Relaxed structures from a DFT study of Ge on S's site in free-standing monolayer 2H-WS2

They can include metastable forms and reference structures, such as a clean host or a free molecule. Learned potentials proposed many of the starting structures, and made any amorphous part.

A slab (GeS71W36, charge +1, net moment 1 μB), relaxed in HSE06:
108
Lattice="18.9535 0 0 -9.4768 16.4142 0 0 0 19" pbc="T T F"
S -0.012 1.821 7.58
S 3.158 1.846 7.65
S -1.598 4.578 7.632
S -7.891 15.476 7.629
S 6.316 1.834 7.707
S 9.476 1.83 7.717
S 12.637 1.831 7.707
S 15.788 1.835 7.653
S 1.596 4.543 7.656
S 4.738 4.561 7.714
S 7.892 4.562 7.721
S 11.048 4.561 7.714
S 14.202 4.563 7.692
S -3.165 7.306 7.686
S 0.007 7.304 7.686
S 3.166 7.286 7.712
S 6.316 7.292 7.724
S 9.47 7.293 7.72
S 12.628 7.297 7.705
S -4.738 10.031 7.698
S -1.573 10.037 7.695
S 1.591 10.033 7.708
S 4.745 10.028 7.723
S 7.894 10.027 7.718
S 11.052 10.026 7.706
S -6.312 12.755 7.686
S -3.149 12.766 7.693
S 0.012 12.771 7.706
S 3.17 12.768 7.714
S 6.329 12.767 7.713
S 9.472 12.757 7.697
S -4.724 15.501 7.68
S -1.57 15.508 7.703
S 1.587 15.508 7.711
S 4.745 15.505 7.706
S 7.908 15.496 7.658
W 0.047 0.039 9.158
W 3.135 0.002 9.206
W 15.829 0.024 9.227
W 1.517 2.688 9.161
W 14.231 2.744 9.249
W -1.539 2.753 9.16
W -0.012 5.445 9.211
W -3.157 5.472 9.234
W -1.579 8.206 9.245
W -7.893 13.682 9.235
W -4.737 13.678 9.242
W 6.316 0.003 9.254
W 9.481 0.003 9.269
W 12.647 0.009 9.265
W 4.716 2.731 9.259
W 7.891 2.736 9.276
W 11.061 2.739 9.273
W 3.144 5.451 9.263
W 6.312 5.468 9.281
W 9.474 5.471 9.279
W 12.634 5.475 9.264
W -4.738 8.208 9.256
W 1.581 8.201 9.26
W 4.736 8.201 9.281
W 7.895 8.206 9.282
W 11.055 8.208 9.27
W -6.317 10.943 9.256
W -3.155 10.944 9.254
W 0.005 10.942 9.261
W 3.165 10.944 9.274
W 6.324 10.947 9.279
W 9.479 10.943 9.268
W -1.576 13.681 9.258
W 1.589 13.683 9.269
W 4.752 13.685 9.269
W 7.915 13.696 9.257
S 3.073 1.802 10.769
S 6.297 1.817 10.821
S 9.478 1.824 10.831
S 12.658 1.831 10.821
S 15.872 1.839 10.78
S -1.561 4.534 10.771
S 1.516 4.481 10.769
S 4.719 4.546 10.827
S 7.893 4.556 10.839
S 11.062 4.561 10.832
S 14.228 4.564 10.808
S -3.152 7.289 10.804
S -0.005 7.266 10.792
S 3.143 7.277 10.826
S 6.313 7.292 10.841
S 9.479 7.296 10.836
S 12.642 7.298 10.823
S -4.734 10.033 10.814
S -1.578 10.025 10.812
S 1.578 10.025 10.823
S 4.74 10.032 10.836
S 7.903 10.036 10.836
S 11.063 10.036 10.824
S -6.317 12.777 10.804
S -3.162 12.771 10.81
S 0.002 12.768 10.82
S 3.169 12.774 10.829
S 6.337 12.787 10.826
S 9.491 12.78 10.812
S -7.902 15.535 10.769
S -4.762 15.512 10.787
S -1.584 15.503 10.818
S 1.59 15.508 10.826
S 4.774 15.525 10.806
S 7.954 15.58 10.781
Ge -0.198 1.713 11.42

A slab (GeS71W36, net moment 2 μB), relaxed in HSE06:
108
Lattice="18.9535 0 0 -9.4768 16.4142 0 0 0 19" pbc="T T F"
S 0 1.824 7.654
S 3.166 1.828 7.685
S 6.32 1.826 7.721
S 9.477 1.826 7.729
S 12.634 1.826 7.722
S 15.788 1.828 7.685
S -1.586 4.564 7.685
S 1.586 4.563 7.685
S 4.742 4.562 7.72
S 7.899 4.561 7.73
S 11.055 4.56 7.73
S 14.212 4.561 7.721
S -3.162 7.296 7.721
S 0 7.298 7.715
S 3.162 7.296 7.722
S 6.319 7.296 7.731
S 9.477 7.295 7.734
S 12.634 7.295 7.73
S -4.74 10.03 7.728
S -1.58 10.032 7.724
S 1.581 10.032 7.724
S 4.74 10.03 7.73
S 7.897 10.029 7.731
S 11.056 10.029 7.73
S -6.319 12.763 7.72
S -3.158 12.765 7.723
S 0.001 12.766 7.726
S 3.159 12.765 7.725
S 6.319 12.764 7.722
S 9.477 12.762 7.72
S -7.897 15.494 7.684
S -4.736 15.501 7.714
S -1.578 15.503 7.723
S 1.579 15.503 7.724
S 4.736 15.501 7.716
S 7.897 15.494 7.685
W 0 0.028 9.214
W -1.555 2.721 9.215
W 1.555 2.721 9.215
W 3.143 0.009 9.252
W 6.315 0.002 9.277
W 9.477 0 9.284
W 12.639 0.002 9.278
W 15.811 0.009 9.253
W 4.729 2.734 9.27
W 7.895 2.735 9.286
W 11.059 2.735 9.286
W 14.224 2.734 9.271
W -3.153 5.464 9.271
W 0 5.453 9.253
W 3.153 5.464 9.271
W 6.316 5.47 9.286
W 9.477 5.471 9.291
W 12.637 5.47 9.286
W -4.737 8.205 9.286
W -1.58 8.204 9.277
W 1.58 8.204 9.278
W 4.737 8.205 9.287
W 7.897 8.207 9.291
W 11.057 8.207 9.29
W -6.319 10.945 9.286
W -3.159 10.943 9.283
W 0 10.941 9.282
W 3.159 10.943 9.285
W 6.319 10.945 9.287
W 9.477 10.945 9.286
W -7.9 13.687 9.27
W -4.741 13.68 9.276
W -1.581 13.679 9.282
W 1.581 13.679 9.283
W 4.742 13.68 9.278
W 7.901 13.687 9.271
S 3.112 1.823 10.809
S 6.304 1.823 10.836
S 9.477 1.823 10.843
S 12.649 1.823 10.837
S 15.842 1.823 10.809
S -1.555 4.519 10.809
S 1.555 4.519 10.809
S 4.728 4.553 10.833
S 7.894 4.557 10.846
S 11.06 4.557 10.846
S 14.226 4.553 10.834
S -3.151 7.284 10.836
S 0 7.274 10.824
S 3.152 7.284 10.837
S 6.314 7.293 10.846
S 9.477 7.295 10.849
S 12.639 7.293 10.846
S -4.737 10.032 10.843
S -1.579 10.026 10.839
S 1.578 10.026 10.84
S 4.738 10.031 10.844
S 7.898 10.035 10.846
S 11.057 10.035 10.846
S -6.324 12.779 10.836
S -3.163 12.77 10.838
S 0 12.767 10.84
S 3.163 12.77 10.84
S 6.324 12.779 10.837
S 9.477 12.779 10.833
S -7.92 15.543 10.809
S -4.756 15.512 10.823
S -1.584 15.504 10.839
S 1.584 15.504 10.84
S 4.757 15.513 10.824
S 7.921 15.543 10.809
Ge 0 1.823 11.346

A slab (GeS71W36, net moment 2 μB), relaxed in HSE06:
108
Lattice="18.9535 0 0 -9.4768 16.4142 0 0 0 19" pbc="T T F"
S 0.002 1.823 7.654
S 3.168 1.827 7.685
S 6.322 1.825 7.722
S 9.478 1.825 7.73
S 12.635 1.825 7.721
S 15.789 1.827 7.684
S -1.585 4.563 7.684
S 1.588 4.563 7.685
S 4.744 4.561 7.721
S 7.9 4.559 7.731
S 11.056 4.56 7.731
S 14.213 4.561 7.72
S -3.16 7.295 7.722
S 0.002 7.298 7.715
S 3.164 7.295 7.722
S 6.321 7.295 7.731
S 9.478 7.294 7.735
S 12.636 7.295 7.731
S -4.738 10.029 7.73
S -1.579 10.031 7.725
S 1.582 10.031 7.725
S 4.741 10.029 7.73
S 7.899 10.028 7.731
S 11.058 10.029 7.731
S -6.317 12.762 7.722
S -3.157 12.764 7.726
S 0.001 12.766 7.727
S 3.16 12.764 7.725
S 6.32 12.763 7.722
S 9.478 12.761 7.721
S -7.895 15.493 7.685
S -4.734 15.5 7.716
S -1.577 15.502 7.726
S 1.579 15.502 7.725
S 4.737 15.5 7.715
S 7.899 15.493 7.685
W 0.002 0.027 9.215
W -1.554 2.721 9.214
W 1.557 2.72 9.215
W 3.145 0.008 9.253
W 6.317 0.001 9.279
W 9.478 -0.001 9.285
W 12.64 0.001 9.278
W 15.812 0.008 9.252
W 4.731 2.734 9.271
W 7.896 2.734 9.287
W 11.061 2.734 9.287
W 14.226 2.734 9.27
W -3.152 5.463 9.27
W 0.001 5.452 9.252
W 3.155 5.463 9.271
W 6.318 5.47 9.287
W 9.478 5.47 9.291
W 12.639 5.47 9.286
W -4.735 8.204 9.287
W -1.578 8.203 9.278
W 1.581 8.203 9.278
W 4.738 8.204 9.287
W 7.898 8.207 9.292
W 11.058 8.207 9.291
W -6.317 10.944 9.287
W -3.157 10.942 9.286
W 0.002 10.94 9.284
W 3.161 10.942 9.285
W 6.321 10.944 9.287
W 9.478 10.944 9.287
W -7.899 13.686 9.271
W -4.74 13.679 9.279
W -1.579 13.678 9.284
W 1.582 13.678 9.284
W 4.743 13.679 9.278
W 7.902 13.686 9.271
S 3.114 1.822 10.809
S 6.306 1.822 10.837
S 9.479 1.822 10.844
S 12.651 1.822 10.837
S 15.843 1.822 10.808
S -1.554 4.518 10.808
S 1.557 4.518 10.809
S 4.729 4.552 10.834
S 7.895 4.557 10.847
S 11.062 4.556 10.847
S 14.228 4.552 10.833
S -3.15 7.283 10.837
S 0.001 7.273 10.824
S 3.153 7.283 10.837
S 6.316 7.292 10.847
S 9.478 7.294 10.85
S 12.641 7.292 10.847
S -4.736 10.03 10.844
S -1.577 10.025 10.84
S 1.58 10.025 10.84
S 4.739 10.03 10.844
S 7.899 10.034 10.847
S 11.058 10.034 10.847
S -6.323 12.778 10.837
S -3.161 12.769 10.841
S 0.002 12.766 10.842
S 3.165 12.769 10.84
S 6.326 12.778 10.837
S 9.478 12.778 10.834
S -7.918 15.542 10.809
S -4.755 15.512 10.825
S -1.583 15.503 10.841
S 1.586 15.503 10.84
S 4.758 15.512 10.824
S 7.922 15.543 10.809
Ge 0.002 1.822 11.346

A slab (GeS71W36, charge -2), relaxed in HSE06:
108
Lattice="18.9535 0 0 -9.4768 16.4142 0 0 0 19" pbc="T T F"
S 0 1.824 7.781
S 3.169 1.811 7.77
S 6.322 1.819 7.781
S 9.477 1.821 7.786
S 12.632 1.819 7.78
S 15.785 1.811 7.77
S -1.573 4.575 7.77
S 1.573 4.574 7.77
S 4.738 4.559 7.78
S 7.897 4.557 7.785
S 11.056 4.557 7.785
S 14.216 4.559 7.78
S -3.156 7.301 7.78
S 0 7.301 7.78
S 3.157 7.301 7.78
S 6.316 7.296 7.785
S 9.477 7.295 7.787
S 12.638 7.296 7.785
S -4.736 10.032 7.786
S -1.578 10.035 7.785
S 1.578 10.035 7.785
S 4.736 10.032 7.786
S 7.896 10.032 7.785
S 11.058 10.032 7.785
S -6.311 12.766 7.78
S -3.155 12.766 7.785
S 0 12.767 7.786
S 3.155 12.766 7.785
S 6.311 12.765 7.78
S 9.477 12.768 7.779
S -7.881 15.5 7.77
S -4.733 15.499 7.78
S -1.577 15.499 7.785
S 1.577 15.499 7.785
S 4.733 15.499 7.78
S 7.881 15.5 7.77
W 0 0.001 9.321
W -1.579 2.736 9.32
W 1.579 2.735 9.321
W 4.74 2.73 9.33
W 7.897 2.732 9.342
W 11.057 2.732 9.342
W 14.214 2.73 9.33
W -3.154 5.475 9.33
W 0 5.476 9.333
W 3.154 5.475 9.33
W 6.316 5.47 9.339
W 9.477 5.47 9.342
W 12.638 5.47 9.339
W -4.735 8.209 9.342
W -1.578 8.212 9.34
W 1.578 8.212 9.34
W 4.735 8.209 9.342
W 7.896 8.208 9.342
W 11.058 8.208 9.342
W -6.315 10.945 9.342
W -3.156 10.944 9.344
W 0 10.945 9.344
W 3.156 10.944 9.344
W 6.315 10.945 9.342
W 9.477 10.945 9.339
W -7.892 13.68 9.33
W -4.733 13.677 9.34
W -1.577 13.677 9.344
W 1.578 13.677 9.344
W 4.734 13.677 9.34
W 7.892 13.68 9.33
W -6.314 16.412 9.334
W -3.155 16.41 9.34
W 0 16.411 9.344
W 3.156 16.41 9.34
W 6.314 16.412 9.333
S 3.138 1.826 10.889
S 6.312 1.821 10.896
S 9.477 1.822 10.9
S 12.642 1.821 10.896
S 15.816 1.826 10.888
S -1.57 4.54 10.888
S 1.571 4.54 10.888
S 4.729 4.554 10.887
S 7.894 4.558 10.898
S 11.059 4.558 10.898
S 14.225 4.554 10.887
S -3.154 7.291 10.896
S 0 7.293 10.895
S 3.154 7.291 10.896
S 6.315 7.293 10.898
S 9.477 7.295 10.899
S 12.639 7.293 10.898
S -4.737 10.032 10.9
S -1.578 10.031 10.901
S 1.579 10.031 10.901
S 4.737 10.032 10.9
S 7.897 10.034 10.898
S 11.056 10.034 10.898
S -6.319 12.773 10.896
S -3.158 12.767 10.901
S 0 12.767 10.903
S 3.159 12.767 10.901
S 6.319 12.773 10.896
S 9.477 12.778 10.887
S -7.91 15.52 10.888
S -4.74 15.504 10.895
S -1.579 15.501 10.902
S 1.58 15.501 10.901
S 4.741 15.504 10.895
S 7.91 15.52 10.888
Ge 0 1.824 11.23

A slab (GeS71W36, charge +1, net moment 1 μB), relaxed in rev-vdW-DF2:
108
Lattice="19.0394 0 0 -9.5197 16.4886 0 0 0 19" pbc="T T F"
S 0.016 1.824 7.566
S 15.871 1.851 7.649
S 1.611 4.595 7.627
S 7.933 15.544 7.626
S 3.177 1.845 7.651
S 6.347 1.838 7.702
S 9.522 1.837 7.712
S 12.697 1.84 7.702
S -1.599 4.566 7.65
S 4.775 4.582 7.688
S 7.942 4.579 7.708
S 11.113 4.58 7.715
S 14.282 4.579 7.708
S -3.178 7.32 7.703
S -0.003 7.337 7.678
S 3.182 7.338 7.68
S 6.356 7.328 7.697
S 9.529 7.324 7.712
S 12.697 7.323 7.715
S -4.763 10.072 7.714
S -1.595 10.078 7.699
S 1.583 10.082 7.688
S 4.762 10.075 7.691
S 7.939 10.069 7.698
S 11.112 10.07 7.709
S -6.352 12.822 7.704
S -3.181 12.826 7.707
S -0.008 12.829 7.7
S 3.166 12.824 7.687
S 6.343 12.812 7.68
S 9.526 12.811 7.689
S -7.944 15.565 7.653
S -4.765 15.576 7.701
S -1.592 15.578 7.706
S 1.58 15.578 7.698
S 4.75 15.57 7.677
W 3.137 0.023 9.239
W 15.896 0 9.219
W 18.995 0.04 9.174
W -1.505 2.698 9.171
W 1.535 2.765 9.175
W 0.016 5.469 9.221
W 3.173 5.497 9.246
W 7.932 13.74 9.246
W 6.337 0.007 9.278
W 9.518 0.002 9.282
W 12.697 0.002 9.267
W 11.115 2.748 9.288
W 14.304 2.741 9.271
W 4.744 2.754 9.263
W 7.93 2.75 9.286
W -3.155 5.477 9.272
W 6.351 5.498 9.275
W 9.525 5.494 9.29
W 12.7 5.492 9.291
W -4.755 8.237 9.289
W -1.586 8.239 9.269
W 1.59 8.243 9.256
W 4.762 8.244 9.267
W 7.936 8.243 9.28
W 11.111 8.242 9.291
W -3.176 10.993 9.283
W -0.002 10.991 9.271
W 3.173 10.992 9.265
W 6.348 10.991 9.267
W 9.52 10.988 9.276
W 12.689 10.995 9.287
W -4.771 13.746 9.279
W -1.593 13.744 9.28
W 1.587 13.743 9.27
W 4.762 13.737 9.255
W 11.092 13.753 9.265
S 3.09 1.848 10.803
S 15.957 1.809 10.797
S -1.521 4.509 10.797
S 1.569 4.556 10.8
S 4.749 4.584 10.837
S 0.007 7.298 10.819
S 3.169 7.322 10.833
S -1.582 10.07 10.85
S 1.587 10.07 10.84
S 4.759 10.077 10.842
S 0.001 12.824 10.848
S 3.179 12.827 10.839
S 6.349 12.831 10.833
S 9.51 12.834 10.838
S -7.99 15.642 10.803
S -4.796 15.594 10.835
S 1.594 15.572 10.849
S 4.788 15.581 10.818
S 7.943 15.601 10.8
S 6.325 1.838 10.851
S 9.521 1.831 10.861
S 12.716 1.825 10.851
S 7.929 4.581 10.861
S 11.113 4.576 10.867
S 14.302 4.567 10.853
S -3.155 7.311 10.852
S 6.343 7.33 10.851
S 9.52 7.328 10.863
S 12.7 7.324 10.868
S -4.759 10.076 10.862
S 7.93 10.079 10.852
S 11.103 10.08 10.862
S -6.363 12.842 10.853
S -3.181 12.831 10.856
S -1.596 15.577 10.856
Ge 0.073 1.79 11.434

A slab (GeS71W36, net moment 2 μB), relaxed in rev-vdW-DF2:
108
Lattice="19.0394 0 0 -9.5197 16.4886 0 0 0 19" pbc="T T F"
S 0.001 1.832 7.632
S 3.179 1.837 7.669
S 6.349 1.834 7.705
S 9.519 1.833 7.711
S 12.69 1.834 7.701
S 15.862 1.838 7.667
S -1.594 4.582 7.666
S 1.594 4.582 7.668
S 4.764 4.582 7.704
S 7.934 4.58 7.713
S 11.104 4.581 7.711
S 14.276 4.583 7.7
S -3.176 7.33 7.701
S 0.001 7.331 7.696
S 3.177 7.329 7.703
S 6.348 7.328 7.713
S 9.519 7.328 7.716
S 12.691 7.329 7.711
S -4.762 10.076 7.711
S -1.588 10.078 7.706
S 1.588 10.077 7.706
S 4.762 10.075 7.711
S 7.933 10.075 7.713
S 11.106 10.075 7.713
S -6.347 12.822 7.705
S -3.173 12.824 7.707
S 0 12.825 7.708
S 3.173 12.823 7.706
S 6.348 12.821 7.703
S 9.52 12.82 7.703
S -7.935 15.565 7.67
S -4.758 15.571 7.7
S -1.586 15.573 7.707
S 1.585 15.573 7.706
S 4.758 15.571 7.697
S 7.936 15.565 7.668
W 0 0.035 9.217
W -1.556 2.731 9.216
W 1.556 2.731 9.217
W 3.156 0.01 9.253
W 6.344 0.001 9.279
W 9.52 0 9.284
W 12.696 0.002 9.276
W 15.884 0.01 9.25
W 4.751 2.746 9.271
W 7.93 2.747 9.287
W 11.109 2.748 9.284
W 14.288 2.747 9.267
W -3.168 5.49 9.267
W 0 5.477 9.25
W 3.167 5.489 9.27
W 6.345 5.495 9.286
W 9.52 5.495 9.29
W 12.694 5.495 9.283
W -4.758 8.242 9.284
W -1.587 8.241 9.275
W 1.587 8.241 9.276
W 4.758 8.242 9.286
W 7.932 8.245 9.291
W 11.107 8.245 9.29
W -6.347 10.995 9.287
W -3.173 10.992 9.284
W 0 10.991 9.282
W 3.173 10.993 9.283
W 6.347 10.995 9.286
W 9.52 10.994 9.286
W -7.936 13.749 9.271
W -4.763 13.742 9.279
W -1.588 13.741 9.283
W 1.588 13.741 9.282
W 4.763 13.742 9.276
W 7.936 13.749 9.27
S 3.124 1.831 10.826
S 15.914 1.832 10.823
S -1.563 4.54 10.823
S 1.561 4.539 10.824
S 14.291 4.574 10.847
S 0 7.307 10.839
S -7.957 15.615 10.826
S -4.779 15.583 10.842
S 4.779 15.584 10.839
S 7.956 15.615 10.824
S 6.333 1.831 10.855
S 9.521 1.831 10.86
S 12.707 1.831 10.851
S 4.748 4.574 10.851
S 7.93 4.578 10.863
S 11.111 4.578 10.861
S -3.166 7.317 10.851
S 3.165 7.317 10.853
S 6.343 7.326 10.863
S 9.52 7.328 10.866
S 12.697 7.326 10.861
S -4.759 10.076 10.86
S -1.585 10.071 10.856
S 1.585 10.071 10.856
S 4.759 10.077 10.86
S 7.933 10.081 10.863
S 11.106 10.08 10.863
S -6.353 12.836 10.855
S -3.177 12.827 10.857
S 0.001 12.824 10.857
S 3.177 12.828 10.856
S 6.352 12.837 10.853
S 9.52 12.837 10.85
S -1.591 15.574 10.857
S 1.593 15.574 10.856
Ge 0 1.833 11.368

A slab (GeS71W36, charge -1, net moment 1 μB), relaxed in rev-vdW-DF2:
108
Lattice="19.0394 0 0 -9.5197 16.4886 0 0 0 19" pbc="T T F"
S 6.352 1.827 7.848
S 9.52 1.829 7.848
S 12.688 1.827 7.849
S 4.757 4.579 7.85
S 7.933 4.578 7.846
S 11.107 4.578 7.846
S -3.172 7.335 7.849
S 3.171 7.335 7.848
S 6.345 7.329 7.846
S 9.52 7.328 7.846
S 12.695 7.329 7.847
S -4.757 10.078 7.848
S -1.585 10.079 7.849
S 1.585 10.08 7.849
S 4.757 10.078 7.848
S 7.932 10.078 7.846
S 11.108 10.078 7.846
S -6.34 12.823 7.848
S -3.17 12.824 7.849
S 0 12.825 7.849
S 3.17 12.824 7.849
S 6.34 12.823 7.849
S -1.584 15.57 7.849
S 1.585 15.57 7.849
S -0.001 1.833 7.925
S 3.186 1.819 7.854
S 15.853 1.819 7.855
S -1.582 4.599 7.854
S 1.581 4.598 7.854
S 14.281 4.579 7.851
S 0 7.332 7.855
S 9.52 12.827 7.85
S -7.915 15.568 7.855
S -4.756 15.571 7.854
S 4.757 15.571 7.855
S 7.915 15.568 7.855
W 4.77 2.743 9.423
W 7.935 2.746 9.422
W 11.104 2.746 9.423
W 14.268 2.743 9.424
W 1.629 2.772 9.44
W 17.41 2.773 9.44
W -3.175 5.508 9.424
W -0.001 5.509 9.437
W 3.174 5.508 9.423
W 6.347 5.497 9.42
W 9.519 5.495 9.42
W 12.692 5.497 9.421
W -4.759 8.247 9.423
W 4.759 8.248 9.423
W 7.932 8.245 9.42
W 11.107 8.245 9.42
W -1.587 8.252 9.427
W 1.587 8.252 9.426
W -6.343 10.992 9.423
W -3.171 10.994 9.424
W 0 10.995 9.425
W 3.171 10.994 9.425
W 6.344 10.992 9.423
W 9.52 10.992 9.421
W -7.923 13.734 9.423
W -4.753 13.736 9.426
W -1.584 13.739 9.425
W 1.585 13.739 9.426
W 4.754 13.736 9.427
W 7.924 13.734 9.424
W 9.519 16.44 9.441
W -6.335 16.483 9.436
W -3.166 16.485 9.426
W 0 16.486 9.424
W 3.167 16.485 9.427
W 6.336 16.483 9.437
S 3.192 1.829 11.012
S 6.353 1.83 11
S 9.519 1.831 10.998
S 12.686 1.83 11.001
S 15.847 1.83 11.013
S -1.594 4.598 11.013
S 1.593 4.598 11.012
S 4.762 4.582 10.994
S 7.933 4.58 10.995
S 11.105 4.581 10.996
S 14.277 4.582 10.995
S -3.175 7.336 11.001
S 0 7.341 11.005
S 3.175 7.335 11.001
S 6.347 7.329 10.995
S 9.519 7.328 10.994
S 12.692 7.329 10.996
S -4.759 10.077 10.999
S -1.586 10.081 11.002
S 1.586 10.081 11.002
S 4.759 10.077 10.999
S 7.933 10.075 10.996
S 11.106 10.076 10.995
S -6.341 12.82 11.001
S -3.169 12.823 11.002
S 0 12.825 11.001
S 3.169 12.823 11.002
S 6.342 12.819 11.001
S 9.52 12.822 10.995
S -7.921 15.558 11.012
S -4.749 15.566 11.004
S -1.583 15.57 11.002
S 1.583 15.57 11.002
S 4.749 15.566 11.005
S 7.922 15.558 11.013
Ge 0 1.833 11.154

A slab (GeS71W36, charge -2), relaxed in rev-vdW-DF2:
108
Lattice="19.0394 0 0 -9.5197 16.4886 0 0 0 19" pbc="T T F"
S 3.18 1.82 7.749
S 15.861 1.821 7.746
S -1.579 4.592 7.746
S 1.58 4.591 7.748
S -7.92 15.573 7.749
S 7.92 15.572 7.746
S 0.001 1.832 7.759
S 6.349 1.826 7.757
S 9.519 1.829 7.76
S 12.69 1.826 7.753
S 4.757 4.578 7.756
S 7.931 4.577 7.761
S 11.106 4.577 7.76
S 14.282 4.579 7.753
S -3.17 7.334 7.754
S 0 7.334 7.752
S 3.17 7.333 7.756
S 6.343 7.328 7.761
S 9.519 7.328 7.762
S 12.695 7.329 7.759
S -4.757 10.078 7.759
S -1.585 10.081 7.758
S 1.585 10.081 7.758
S 4.757 10.078 7.76
S 7.931 10.078 7.76
S 11.108 10.079 7.76
S -6.34 12.825 7.756
S -3.169 12.824 7.759
S 0 12.825 7.759
S 3.169 12.824 7.757
S 6.34 12.824 7.754
S 9.52 12.828 7.754
S -4.755 15.57 7.755
S -1.584 15.569 7.759
S 1.583 15.569 7.758
S 4.755 15.569 7.752
W -0.002 0.007 9.318
W -1.58 2.745 9.317
W 1.581 2.744 9.319
W 4.76 2.741 9.324
W 7.932 2.743 9.335
W 11.107 2.743 9.332
W 14.28 2.741 9.32
W -3.168 5.5 9.32
W -0.001 5.503 9.326
W 3.167 5.499 9.323
W 6.342 5.494 9.332
W 9.519 5.494 9.335
W 12.697 5.494 9.329
W -4.755 8.246 9.332
W -1.584 8.25 9.33
W 1.584 8.25 9.331
W 4.755 8.246 9.334
W 7.931 8.245 9.335
W 11.108 8.245 9.334
W -6.343 10.996 9.333
W -3.17 10.994 9.334
W 0 10.995 9.335
W 3.17 10.994 9.334
W 6.343 10.995 9.333
W 9.52 10.997 9.331
W -7.927 13.744 9.323
W -4.754 13.74 9.332
W -1.584 13.739 9.335
W 1.584 13.739 9.335
W 4.754 13.74 9.33
W 7.927 13.744 9.322
W -6.341 16.485 9.328
W -3.17 16.483 9.333
W 0 16.485 9.335
W 3.17 16.483 9.33
W 6.341 16.485 9.325
S 3.149 1.832 10.901
S 6.339 1.828 10.907
S 9.52 1.829 10.909
S 12.7 1.828 10.904
S 15.89 1.832 10.897
S -1.576 4.561 10.898
S 1.574 4.56 10.899
S 4.748 4.574 10.898
S 7.929 4.578 10.907
S 11.11 4.577 10.906
S 14.291 4.573 10.895
S -3.167 7.324 10.904
S 0 7.327 10.904
S 3.166 7.324 10.905
S 6.342 7.326 10.907
S 9.52 7.328 10.908
S 12.697 7.326 10.905
S -4.758 10.077 10.908
S -1.585 10.077 10.909
S 1.585 10.077 10.909
S 4.757 10.078 10.908
S 7.933 10.081 10.907
S 11.107 10.081 10.906
S -6.347 12.832 10.906
S -3.172 12.825 10.91
S 0 12.824 10.911
S 3.172 12.825 10.909
S 6.346 12.833 10.904
S 9.52 12.838 10.897
S -7.946 15.593 10.899
S -4.761 15.573 10.907
S -1.586 15.571 10.911
S 1.587 15.571 10.909
S 4.761 15.573 10.903
S 7.944 15.592 10.899
Ge -0.001 1.832 11.254
